Relaxed structures from a DFT study of Si on C's site at the single Shockley stacking fault (4,2) on (0001) in SiC (P63mc)

They can include metastable forms and reference structures, such as a clean host or a free molecule. Learned potentials proposed many of the starting structures, and made any amorphous part.

A guest at one site (C143Si145), relaxed in r2SCAN:
288
Lattice="9.2357 -5.3322 0 0 10.6644 0 -1.5393 -0.8887 30.214" pbc="T T T"
Si 4.618 -2.667 0.004
Si 7.697 -2.667 0.004
Si 0 0 0.003
Si 3.079 0 0.003
Si 6.157 -0.001 0.004
Si 1.539 2.665 0.003
Si 4.618 2.665 0.004
Si 7.696 2.666 0.004
Si 0 5.332 0.004
Si 3.079 5.332 0.004
Si 6.157 5.332 0.004
Si 1.539 7.998 0.004
C 4.618 -2.667 1.894
C 7.697 -2.667 1.894
C 0 0 1.894
C 3.079 0 1.894
C 6.157 -0.001 1.894
C 1.539 2.666 1.894
C 4.618 2.665 1.894
C 7.696 2.666 1.894
C 0 5.332 1.894
C 3.079 5.332 1.894
C 6.157 5.332 1.894
C 1.539 7.998 1.894
Si 6.157 -3.555 2.517
Si 1.54 -0.889 2.517
Si 4.618 -0.889 2.517
Si 7.697 -0.889 2.517
Si 0 1.777 2.517
Si 3.079 1.777 2.517
Si 6.157 1.777 2.517
Si 1.539 4.443 2.517
Si 4.618 4.443 2.517
Si 7.697 4.443 2.517
Si 0 7.109 2.517
Si 3.079 7.109 2.517
C 6.157 -3.555 4.402
C 1.54 -0.889 4.403
C 4.618 -0.889 4.402
C 7.697 -0.889 4.402
C 0 1.777 4.403
C 3.079 1.777 4.402
C 6.157 1.777 4.402
C 1.539 4.443 4.402
C 4.618 4.443 4.402
C 7.696 4.443 4.403
C 0 7.109 4.402
C 3.079 7.109 4.402
Si 7.697 -4.444 5.027
Si 3.079 -1.778 5.027
Si 6.157 -1.777 5.026
Si 1.54 0.888 5.027
Si 4.618 0.888 5.026
Si 7.696 0.888 5.026
Si 0 3.555 5.027
Si 3.079 3.555 5.026
Si 6.157 3.554 5.027
Si 1.54 6.22 5.026
Si 4.618 6.22 5.026
Si 0 8.886 5.027
C 7.696 -4.444 6.912
C 3.08 -1.779 6.912
C 6.158 -1.777 6.911
C 1.54 0.888 6.912
C 4.618 0.887 6.911
C 7.696 0.888 6.911
C 0 3.556 6.912
C 3.078 3.555 6.911
C 6.156 3.554 6.912
C 1.54 6.22 6.911
C 4.618 6.219 6.911
C 0 8.886 6.912
Si 4.621 -2.668 7.54
Si 7.696 -2.666 7.541
Si 0 -0.001 7.541
Si 3.08 -0.001 7.541
Si 6.157 -0.001 7.544
Si 1.54 2.667 7.541
Si 4.615 2.664 7.54
Si 7.696 2.665 7.541
Si 0 5.335 7.54
Si 3.079 5.332 7.544
Si 6.156 5.331 7.541
Si 1.54 7.997 7.541
C 4.624 -2.67 9.429
C 7.697 -2.665 9.431
C 0 -0.001 9.432
C 3.08 -0.002 9.431
C 6.157 -0.001 9.437
C 1.539 2.668 9.431
C 4.612 2.662 9.429
C 7.694 2.665 9.431
C 0 5.339 9.429
C 3.079 5.332 9.437
C 6.156 5.33 9.431
C 1.542 7.997 9.431
Si 3.087 -1.783 10.046
Si 6.149 3.549 10.046
Si 0 3.564 10.046
Si 7.695 -4.443 10.051
Si 6.159 -1.779 10.06
Si 1.541 0.889 10.051
Si 4.616 0.887 10.06
Si 7.696 0.89 10.06
Si 3.077 3.553 10.06
Si 1.54 6.222 10.06
Si 4.62 6.219 10.06
Si 0 8.884 10.051
C 7.695 -4.443 11.936
C 3.096 -1.788 11.924
C 6.161 -1.779 11.949
C 1.541 0.889 11.936
C 4.615 0.885 11.949
C 7.695 0.892 11.949
C 6.14 3.544 11.924
C 0 3.574 11.924
C 3.075 3.553 11.949
C 1.541 6.224 11.949
C 4.621 6.217 11.949
C 0 8.884 11.936
Si 1.564 -0.903 12.534
Si 0 1.805 12.534
Si 7.672 4.429 12.534
Si 6.159 -3.556 12.577
Si 4.621 -0.893 12.574
Si 7.698 -0.885 12.574
Si 3.077 1.776 12.577
Si 6.152 1.776 12.574
Si 1.538 4.448 12.574
Si 4.615 4.439 12.574
Si 0 7.111 12.577
Si 3.084 7.108 12.574
C 1.58 -0.913 14.401
C 0 1.824 14.401
C 7.656 4.419 14.401
C 6.158 -3.556 14.471
C 4.622 -0.893 14.466
C 7.698 -0.885 14.466
C 3.078 1.776 14.471
C 6.153 1.775 14.466
C 1.538 4.448 14.466
C 4.615 4.44 14.466
C 0 7.109 14.471
C 3.083 7.107 14.466
Si 0 -0.001 14.826
Si 4.617 -2.666 15.102
Si 7.693 -2.661 15.094
Si 3.086 0 15.094
Si 6.157 -0.001 15.095
Si 1.544 2.671 15.094
Si 4.619 2.666 15.102
Si 7.694 2.659 15.094
Si 0 5.33 15.102
Si 3.079 5.332 15.095
Si 6.15 5.332 15.094
Si 1.543 7.991 15.094
C 4.612 -2.663 16.996
C 7.66 -2.603 16.993
Si 0 -0.001 16.975
C 3.152 0 16.993
C 6.157 -0.001 16.984
C 7.66 2.602 16.993
C 1.576 2.729 16.992
C 4.624 2.669 16.996
C 0 5.324 16.996
C 3.079 5.332 16.984
C 6.084 5.332 16.993
C 1.576 7.934 16.993
Si 3.078 -1.778 17.636
Si 6.133 -1.746 17.626
Si 4.658 0.893 17.626
Si 7.681 0.851 17.626
Si 0 3.553 17.636
Si 3.103 3.586 17.626
Si 6.158 3.555 17.636
Si 1.555 6.183 17.626
Si 4.578 6.226 17.626
Si 7.488 -4.324 17.712
Si 1.748 1.008 17.712
Si 0 8.646 17.712
C 3.073 -1.775 19.534
C 6.15 -1.771 19.527
C 4.628 0.891 19.527
C 7.694 0.878 19.527
C 0 3.547 19.534
C 3.086 3.561 19.527
C 6.163 3.558 19.534
C 1.542 6.21 19.527
C 4.608 6.223 19.527
C 7.657 -4.421 19.584
C 1.579 0.911 19.584
C 0 8.841 19.584
Si 0 -0.001 20.134
Si 4.614 -2.665 20.155
Si 7.687 -2.651 20.178
Si 3.098 0 20.178
Si 6.157 -0.001 20.16
Si 7.688 2.649 20.178
Si 1.55 2.681 20.178
Si 4.622 2.668 20.155
Si 0 5.327 20.155
Si 3.079 5.332 20.16
Si 6.138 5.332 20.178
Si 1.548 7.981 20.178
C 4.619 -2.667 22.044
C 0 -0.001 22.033
C 6.157 -0.001 22.048
C 4.617 2.665 22.044
C 0 5.333 22.044
C 3.079 5.332 22.047
C 7.695 -2.657 22.057
C 3.087 -0.004 22.057
C 1.541 2.675 22.057
C 7.689 2.66 22.057
C 6.149 5.328 22.057
C 1.547 7.992 22.057
Si 6.156 -3.555 22.68
Si 1.54 -0.89 22.674
Si 4.622 -0.893 22.683
Si 7.697 -0.884 22.683
Si 0 1.778 22.674
Si 3.08 1.777 22.68
Si 6.152 1.775 22.683
Si 1.539 4.448 22.683
Si 4.614 4.44 22.683
Si 7.696 4.443 22.674
Si 0 7.108 22.68
Si 3.084 7.107 22.683
C 6.157 -3.555 24.57
C 1.539 -0.889 24.567
C 4.62 -0.891 24.573
C 7.697 -0.886 24.573
C 0 1.776 24.567
C 3.079 1.777 24.57
C 6.154 1.776 24.573
C 1.539 4.446 24.573
C 4.616 4.441 24.573
C 7.697 4.443 24.567
C 0 7.109 24.57
C 3.082 7.108 24.573
Si 4.619 -2.668 25.196
Si 7.697 -2.666 25.192
Si 0 -0.001 25.191
Si 3.079 -0.001 25.192
Si 6.157 -0.001 25.196
Si 1.539 2.666 25.192
Si 4.617 2.665 25.196
Si 7.696 2.666 25.192
Si 0 5.333 25.196
Si 3.079 5.332 25.196
Si 6.157 5.331 25.192
Si 1.54 7.998 25.192
C 4.619 -2.667 27.08
C 7.697 -2.667 27.078
C 0 -0.001 27.077
C 3.079 -0.001 27.077
C 6.157 -0.001 27.081
C 1.539 2.666 27.077
C 4.617 2.665 27.08
C 7.696 2.666 27.078
C 0 5.332 27.08
C 3.079 5.332 27.081
C 6.157 5.331 27.078
C 1.54 7.998 27.078
Si 7.697 -4.444 27.702
Si 3.079 -1.778 27.703
Si 6.158 -1.778 27.704
Si 1.539 0.888 27.702
Si 4.618 0.888 27.704
Si 7.696 0.889 27.704
Si 0 3.554 27.703
Si 3.078 3.554 27.704
Si 6.157 3.554 27.703
Si 1.54 6.221 27.704
Si 4.618 6.22 27.704
Si 0 8.887 27.702
C 7.697 -4.444 29.587
C 3.079 -1.778 29.588
C 6.158 -1.778 29.589
C 1.539 0.888 29.587
C 4.618 0.888 29.589
C 7.697 0.889 29.589
C 0 3.554 29.588
C 3.078 3.554 29.589
C 6.157 3.554 29.588
C 1.539 6.221 29.589
C 4.618 6.22 29.589
C 0 8.887 29.587

A guest at one site (C143Si145), relaxed in r2SCAN:
288
Lattice="9.2357 -5.3322 0 0 10.6644 0 -1.5393 -0.8887 30.214" pbc="T T T"
Si 4.618 -2.666 -0.002
Si 7.697 -2.666 -0.002
Si 0 0 -0.001
Si 3.079 0 -0.001
Si 6.157 0 -0.001
Si 1.54 2.666 -0.001
Si 4.618 2.666 -0.001
Si 7.696 2.666 -0.002
Si 0 5.332 -0.002
Si 3.079 5.332 -0.001
Si 6.157 5.332 -0.002
Si 1.54 7.998 -0.002
C 4.618 -2.666 1.889
C 7.697 -2.666 1.889
C 0 0 1.89
C 3.079 0 1.89
C 6.157 0 1.89
C 1.54 2.666 1.89
C 4.618 2.666 1.89
C 7.696 2.666 1.889
C 0 5.332 1.889
C 3.079 5.332 1.89
C 6.157 5.332 1.889
C 1.54 7.998 1.889
Si 6.157 -3.555 2.51
Si 1.54 -0.889 2.512
Si 4.618 -0.889 2.512
Si 7.697 -0.889 2.512
Si 0 1.777 2.512
Si 3.079 1.777 2.513
Si 6.158 1.777 2.512
Si 1.539 4.443 2.512
Si 4.618 4.443 2.512
Si 7.697 4.443 2.512
Si 0 7.109 2.51
Si 3.079 7.109 2.512
C 6.157 -3.555 4.394
C 1.54 -0.89 4.398
C 4.618 -0.89 4.398
C 7.696 -0.889 4.397
C 0 1.777 4.398
C 3.079 1.777 4.398
C 6.158 1.777 4.398
C 1.539 4.443 4.398
C 4.619 4.443 4.398
C 7.697 4.443 4.397
C 0 7.109 4.394
C 3.079 7.109 4.397
Si 7.695 -4.443 5.021
Si 3.079 -1.779 5.023
Si 6.158 -1.78 5.021
Si 1.539 0.888 5.022
Si 4.619 0.888 5.022
Si 7.698 0.889 5.021
Si -0.001 3.555 5.023
Si 3.079 3.555 5.022
Si 6.158 3.555 5.023
Si 1.538 6.222 5.021
Si 4.62 6.222 5.021
Si 0 8.885 5.021
C 7.693 -4.443 6.906
C 3.079 -1.78 6.908
C 6.159 -1.781 6.906
C 1.537 0.887 6.907
C 4.62 0.887 6.907
C 7.7 0.889 6.906
C -0.001 3.555 6.908
C 3.079 3.557 6.907
C 6.159 3.555 6.908
C 1.537 6.223 6.906
C 4.621 6.223 6.906
C -0.001 8.883 6.906
Si 4.619 -2.665 7.541
Si 7.697 -2.668 7.541
Si -0.008 -0.005 7.529
Si 3.079 -0.003 7.534
Si 6.166 -0.005 7.529
Si 1.538 2.667 7.534
Si 4.62 2.667 7.534
Si 7.696 2.664 7.541
Si 0.002 5.332 7.541
Si 3.079 5.341 7.529
Si 6.156 5.332 7.541
Si 1.539 7.999 7.541
C 4.62 -2.663 9.436
C 7.699 -2.67 9.436
C -0.017 -0.011 9.412
C 3.079 -0.002 9.424
C 6.175 -0.011 9.412
C 1.538 2.667 9.424
C 4.62 2.667 9.424
C 7.695 2.662 9.436
C 0.004 5.332 9.436
C 6.153 5.332 9.436
C 3.079 5.352 9.412
C 1.538 8.001 9.436
Si 1.516 0.874 10.02
Si 4.642 0.875 10.019
Si 3.079 3.582 10.02
Si 7.693 -4.447 10.059
Si 3.079 -1.776 10.061
Si 6.162 -1.779 10.059
Si 7.7 0.885 10.059
Si 0.002 3.553 10.061
Si 6.156 3.553 10.061
Si 1.541 6.225 10.059
Si 4.617 6.225 10.059
Si -0.004 8.885 10.059
C 1.5 0.865 11.887
C 4.658 0.865 11.887
C 3.079 3.6 11.887
C 7.693 -4.447 11.95
C 3.079 -1.778 11.954
C 6.162 -1.78 11.95
C 7.701 0.885 11.95
C 0.001 3.554 11.954
C 6.157 3.554 11.954
C 1.54 6.225 11.95
C 4.618 6.225 11.95
C -0.004 8.885 11.95
Si 3.079 1.777 12.32
Si 6.157 -3.555 12.582
Si 1.537 -0.896 12.578
Si 4.621 -0.896 12.578
Si 7.696 -0.889 12.585
Si -0.007 1.778 12.578
Si 6.165 1.778 12.578
Si 1.535 4.449 12.578
Si 4.623 4.449 12.578
Si 7.697 4.443 12.585
Si 0 7.109 12.582
Si 3.079 7.108 12.585
C 6.157 -3.555 14.474
C 1.504 -0.954 14.477
C 4.654 -0.954 14.477
C 7.691 -0.886 14.478
C -0.074 1.778 14.477
Si 3.079 1.777 14.471
C 6.231 1.778 14.477
C 7.703 4.447 14.478
C 1.501 4.506 14.477
C 4.656 4.506 14.477
C 0 7.109 14.474
C 3.079 7.102 14.478
Si 4.63 -2.704 15.107
Si 7.658 -2.658 15.108
Si 0 -0.001 15.111
Si 6.158 -0.001 15.111
Si 7.735 2.674 15.107
Si 3.079 5.332 15.111
Si -0.026 5.361 15.108
Si 6.184 5.361 15.107
Si 1.527 7.96 15.108
Si 3.079 -0.242 15.196
Si 1.33 2.787 15.196
Si 4.828 2.787 15.196
C 4.616 -2.677 17.004
C 7.688 -2.66 17.004
C 0.003 0.001 17.001
C 6.155 0.001 17.001
C 7.705 2.673 17.004
C -0.01 5.336 17.004
C 3.079 5.329 17.001
C 6.168 5.336 17.004
C 1.541 7.987 17.004
C 3.079 -0.046 17.065
C 1.5 2.688 17.065
C 4.658 2.689 17.065
Si 7.7 -4.436 17.637
Si 6.149 -1.779 17.637
Si 1.536 0.886 17.641
Si 4.622 0.886 17.641
Si 7.693 0.896 17.637
Si 3.079 3.559 17.641
Si 1.535 6.214 17.637
Si 4.623 6.214 17.637
Si 0.008 8.886 17.637
Si 3.079 -1.809 17.673
Si -0.027 3.57 17.673
Si 6.184 3.57 17.673
C 7.699 -4.439 19.532
C 6.152 -1.777 19.532
C 1.539 0.888 19.534
C 4.618 0.888 19.534
C 7.694 0.893 19.532
C 3.079 3.554 19.534
C 1.537 6.216 19.532
C 4.62 6.216 19.532
C 0.006 8.887 19.532
C 3.079 -1.795 19.554
C -0.015 3.563 19.554
C 6.172 3.563 19.554
Si 4.62 -2.674 20.164
Si 7.69 -2.664 20.164
Si 0.002 0.001 20.157
Si 3.079 -0.004 20.157
Si 6.156 0.001 20.157
Si 1.536 2.668 20.157
Si 4.621 2.668 20.157
Si 7.703 2.668 20.164
Si -0.005 5.337 20.164
Si 3.079 5.33 20.157
Si 6.163 5.337 20.164
Si 1.538 7.991 20.164
C 4.62 -2.669 22.048
C 7.693 -2.667 22.048
C 0 0 22.043
C 3.079 -0.001 22.042
C 6.157 0 22.043
C 1.539 2.666 22.042
C 4.619 2.666 22.042
C 7.7 2.665 22.048
C -0.001 5.335 22.048
C 3.079 5.332 22.043
C 6.158 5.335 22.048
C 1.537 7.996 22.048
Si 6.157 -3.555 22.681
Si 1.539 -0.89 22.673
Si 4.618 -0.889 22.673
Si 7.696 -0.889 22.675
Si 0 1.777 22.673
Si 3.079 1.777 22.672
Si 6.158 1.777 22.673
Si 1.539 4.444 22.673
Si 4.618 4.444 22.673
Si 7.697 4.444 22.675
Si 0 7.109 22.681
Si 3.079 7.109 22.675
C 6.157 -3.555 24.569
C 1.539 -0.889 24.565
C 4.618 -0.889 24.565
C 7.696 -0.889 24.566
C 0 1.777 24.565
C 3.079 1.777 24.563
C 6.157 1.777 24.565
C 1.539 4.443 24.565
C 4.618 4.443 24.565
C 7.697 4.443 24.566
C 0 7.109 24.569
C 3.079 7.109 24.566
Si 4.618 -2.666 25.189
Si 7.697 -2.666 25.189
Si 0 0 25.188
Si 3.079 0 25.187
Si 6.157 0 25.188
Si 1.54 2.666 25.187
Si 4.618 2.666 25.187
Si 7.696 2.666 25.189
Si 0 5.332 25.189
Si 3.079 5.332 25.188
Si 6.157 5.332 25.189
Si 1.54 7.998 25.189
C 4.618 -2.666 27.074
C 7.697 -2.666 27.074
C 0 0 27.073
C 3.079 0 27.073
C 6.157 0 27.073
C 1.54 2.666 27.073
C 4.618 2.666 27.073
C 7.696 2.666 27.074
C 0 5.331 27.074
C 3.079 5.332 27.073
C 6.157 5.332 27.074
C 1.54 7.998 27.074
Si 7.697 -4.444 27.698
Si 3.079 -1.777 27.698
Si 6.157 -1.778 27.698
Si 1.54 0.888 27.698
Si 4.618 0.888 27.698
Si 7.696 0.888 27.698
Si 0 3.554 27.698
Si 3.079 3.554 27.698
Si 6.157 3.554 27.698
Si 1.54 6.221 27.698
Si 4.618 6.221 27.698
Si 0 8.887 27.698
C 7.697 -4.444 29.583
C 3.079 -1.777 29.583
C 6.157 -1.778 29.583
C 1.54 0.888 29.583
C 4.618 0.888 29.583
C 7.697 0.888 29.583
C 0 3.554 29.583
C 3.079 3.554 29.583
C 6.157 3.554 29.583
C 1.54 6.22 29.583
C 4.618 6.221 29.583
C 0 8.887 29.583

A guest at one site (C143Si145), relaxed in r2SCAN:
288
Lattice="9.2357 -5.3322 0 0 10.6644 0 -1.5393 -0.8887 30.214" pbc="T T T"
Si 4.618 -2.666 0.01
Si 7.697 -2.667 0.01
Si 0.001 -0.001 0.009
Si 3.079 0 0.008
Si 6.158 -0.001 0.008
Si 1.54 2.665 0.008
Si 4.618 2.665 0.008
Si 7.697 2.665 0.01
Si 0.001 5.331 0.01
Si 3.079 5.332 0.008
Si 6.157 5.331 0.01
Si 1.54 7.998 0.01
C 4.618 -2.666 1.9
C 7.697 -2.667 1.9
C 0.001 -0.001 1.899
C 3.079 0 1.899
C 6.158 -0.001 1.899
C 1.54 2.666 1.899
C 4.618 2.666 1.899
C 7.697 2.666 1.9
C 0.001 5.331 1.9
C 3.079 5.332 1.899
C 6.157 5.331 1.9
C 1.54 7.998 1.9
Si 6.158 -3.555 2.522
Si 1.54 -0.889 2.522
Si 4.618 -0.889 2.522
Si 7.697 -0.889 2.523
Si 0.001 1.777 2.522
Si 3.079 1.777 2.522
Si 6.157 1.777 2.522
Si 1.54 4.443 2.522
Si 4.618 4.443 2.522
Si 7.697 4.443 2.522
Si 0.001 7.109 2.522
Si 3.079 7.109 2.523
C 6.158 -3.555 4.407
C 1.54 -0.889 4.407
C 4.618 -0.889 4.407
C 7.697 -0.889 4.408
C 0.001 1.777 4.407
C 3.079 1.777 4.407
C 6.158 1.777 4.407
C 1.54 4.443 4.407
C 4.618 4.443 4.407
C 7.697 4.443 4.407
C 0.001 7.109 4.407
C 3.079 7.109 4.408
Si 7.697 -4.444 5.032
Si 3.079 -1.778 5.032
Si 6.158 -1.778 5.032
Si 1.54 0.888 5.032
Si 4.618 0.888 5.032
Si 7.697 0.888 5.032
Si 0.001 3.554 5.032
Si 3.079 3.554 5.032
Si 6.158 3.554 5.032
Si 1.54 6.22 5.032
Si 4.618 6.22 5.032
Si 0 8.886 5.032
C 7.697 -4.445 6.917
C 3.08 -1.778 6.917
C 6.158 -1.778 6.917
C 1.54 0.888 6.917
C 4.619 0.888 6.917
C 7.697 0.888 6.917
C 0.001 3.555 6.917
C 3.079 3.554 6.917
C 6.157 3.554 6.917
C 1.54 6.22 6.917
C 4.618 6.22 6.917
C 0 8.886 6.917
Si 4.619 -2.667 7.547
Si 7.697 -2.667 7.545
Si 0 -0.001 7.546
Si 3.079 -0.001 7.546
Si 6.158 -0.001 7.547
Si 1.54 2.666 7.546
Si 4.618 2.665 7.545
Si 7.696 2.665 7.547
Si 0 5.332 7.547
Si 3.079 5.332 7.547
Si 6.157 5.331 7.547
Si 1.54 7.998 7.545
C 4.62 -2.668 9.438
C 7.698 -2.668 9.435
C 0 -0.001 9.436
C 3.08 -0.001 9.436
C 6.159 -0.002 9.438
C 1.54 2.666 9.436
C 4.617 2.664 9.435
C 7.696 2.665 9.438
C 0.001 5.333 9.438
C 3.079 5.333 9.438
C 6.156 5.33 9.438
C 1.54 7.999 9.435
Si 7.696 -4.445 10.059
Si 3.08 -1.779 10.059
Si 6.161 -1.78 10.059
Si 1.54 0.888 10.058
Si 4.619 0.887 10.059
Si 7.697 0.888 10.063
Si 0.001 3.555 10.059
Si 3.079 3.555 10.059
Si 6.154 3.552 10.059
Si 1.54 6.224 10.059
Si 4.618 6.22 10.063
Si 0 8.886 10.059
C 7.696 -4.447 11.943
C 3.081 -1.779 11.943
C 6.164 -1.782 11.942
C 1.54 0.888 11.943
C 4.62 0.886 11.943
C 6.151 3.55 11.942
C 0.002 3.556 11.943
C 3.078 3.556 11.943
C 1.54 6.227 11.942
C -0.002 8.886 11.943
C 7.697 0.888 11.951
C 4.618 6.22 11.951
Si 6.16 -3.558 12.575
Si 1.54 -0.892 12.565
Si 4.627 -0.895 12.561
Si 7.7 -0.891 12.575
Si -0.001 1.777 12.565
Si 3.081 1.777 12.565
Si 6.155 1.775 12.575
Si 4.616 4.441 12.575
Si 7.688 4.437 12.561
Si 1.54 4.452 12.561
Si 0 7.111 12.575
Si 3.079 7.111 12.575
C 1.54 -0.891 14.449
C 4.636 -0.9 14.439
C -0.001 1.777 14.449
C 3.081 1.777 14.449
C 7.68 4.432 14.439
C 1.54 4.462 14.439
C 6.162 -3.56 14.465
C 7.702 -0.892 14.465
C 6.154 1.773 14.465
C 4.614 4.44 14.465
C 0 7.114 14.465
C 3.08 7.114 14.465
Si -0.022 -0.014 15.047
Si 3.102 -0.014 15.047
Si 1.54 2.691 15.047
Si 4.625 -2.669 15.089
Si 7.701 -2.67 15.093
Si 6.162 -0.006 15.089
Si 4.614 2.662 15.093
Si 7.691 2.663 15.089
Si 0.002 5.337 15.089
Si 3.077 5.337 15.089
Si 6.153 5.326 15.089
Si 1.54 8.002 15.093
C -0.037 -0.023 16.912
C 3.118 -0.023 16.912
C 1.54 2.709 16.912
C 4.627 -2.669 16.979
C 7.704 -2.671 16.989
C 6.164 -0.007 16.979
C 4.612 2.661 16.989
C 7.689 2.663 16.979
C 0.003 5.339 16.979
C 3.077 5.339 16.979
C 6.152 5.325 16.979
C 1.54 8.005 16.989
Si 1.54 0.887 17.354
Si 7.691 -4.454 17.612
Si 3.09 -1.779 17.612
Si 6.164 -1.782 17.619
Si 4.625 0.878 17.612
Si 7.697 0.887 17.615
Si 0.006 3.563 17.612
Si 3.074 3.563 17.612
Si 6.152 3.55 17.619
Si 1.54 6.226 17.619
Si 4.619 6.22 17.615
Si -0.01 8.885 17.611
C 7.624 -4.452 19.516
C 3.122 -1.838 19.516
C 6.168 -1.784 19.517
Si 1.54 0.888 19.519
C 4.691 0.88 19.516
C 7.697 0.887 19.513
C 6.148 3.548 19.517
C -0.029 3.621 19.516
C 3.109 3.621 19.516
C 1.54 6.231 19.517
C 4.619 6.22 19.513
C -0.042 8.827 19.516
Si 4.648 -2.696 20.146
Si 7.702 -2.67 20.144
Si 6.198 -0.012 20.146
Si 7.667 2.636 20.146
Si 4.613 2.662 20.144
Si 6.118 5.32 20.146
Si -0.009 5.371 20.146
Si 3.089 5.371 20.146
Si 1.54 8.003 20.144
Si -0.209 -0.122 20.24
Si 3.289 -0.122 20.24
Si 1.54 2.907 20.24
C 4.63 -2.671 22.042
C 7.701 -2.669 22.036
C 6.167 -0.008 22.042
C 4.615 2.663 22.036
C 7.686 2.661 22.042
C 0.003 5.343 22.042
C 3.077 5.343 22.042
C 6.149 5.324 22.042
C 1.54 8.002 22.036
C -0.039 -0.024 22.106
C 3.119 -0.024 22.106
C 1.54 2.711 22.106
Si 6.162 -3.564 22.675
Si 1.54 -0.895 22.681
Si 4.647 -0.906 22.712
Si 7.706 -0.889 22.675
Si -0.003 1.779 22.681
Si 3.083 1.779 22.681
Si 6.154 1.769 22.675
Si 4.61 4.443 22.675
Si 7.669 4.426 22.712
Si 1.54 4.475 22.712
Si -0.004 7.116 22.675
Si 3.084 7.116 22.675
C 6.161 -3.56 24.57
C 1.54 -0.89 24.573
C 4.634 -0.898 24.593
C 7.703 -0.89 24.57
C 0.001 1.777 24.573
C 3.079 1.777 24.573
C 6.154 1.772 24.57
C 4.613 4.442 24.57
C 7.682 4.434 24.593
C 1.54 4.46 24.593
C -0.002 7.114 24.57
C 3.082 7.114 24.57
Si 4.624 -2.672 25.203
Si 7.699 -2.668 25.195
Si -0.003 -0.003 25.196
Si 3.083 -0.003 25.196
Si 6.165 -0.003 25.203
Si 1.54 2.669 25.196
Si 4.617 2.664 25.195
Si 7.691 2.66 25.203
Si -0.001 5.339 25.203
Si 3.081 5.339 25.203
Si 6.151 5.329 25.203
Si 1.54 7.999 25.195
C 4.62 -2.67 27.087
C 7.697 -2.667 27.082
C 0 -0.001 27.082
C 3.08 -0.001 27.082
C 6.161 0 27.087
C 1.54 2.666 27.082
C 4.619 2.665 27.082
C 7.696 2.662 27.087
C -0.002 5.334 27.087
C 3.081 5.334 27.087
C 6.154 5.332 27.087
C 1.54 7.997 27.082
Si 7.696 -4.444 27.707
Si 3.08 -1.779 27.707
Si 6.159 -1.779 27.709
Si 1.54 0.888 27.706
Si 4.619 0.888 27.707
Si 7.697 0.888 27.715
Si 0 3.555 27.707
Si 3.079 3.555 27.707
Si 6.157 3.554 27.709
Si 1.54 6.221 27.709
Si 4.618 6.22 27.715
Si 0 8.886 27.707
C 7.697 -4.444 29.593
C 3.079 -1.778 29.593
C 6.158 -1.778 29.594
C 1.54 0.888 29.592
C 4.619 0.888 29.593
C 7.697 0.888 29.597
C 0 3.554 29.593
C 3.079 3.554 29.593
C 6.157 3.554 29.594
C 1.54 6.221 29.594
C 4.618 6.22 29.597
C 0.001 8.886 29.593
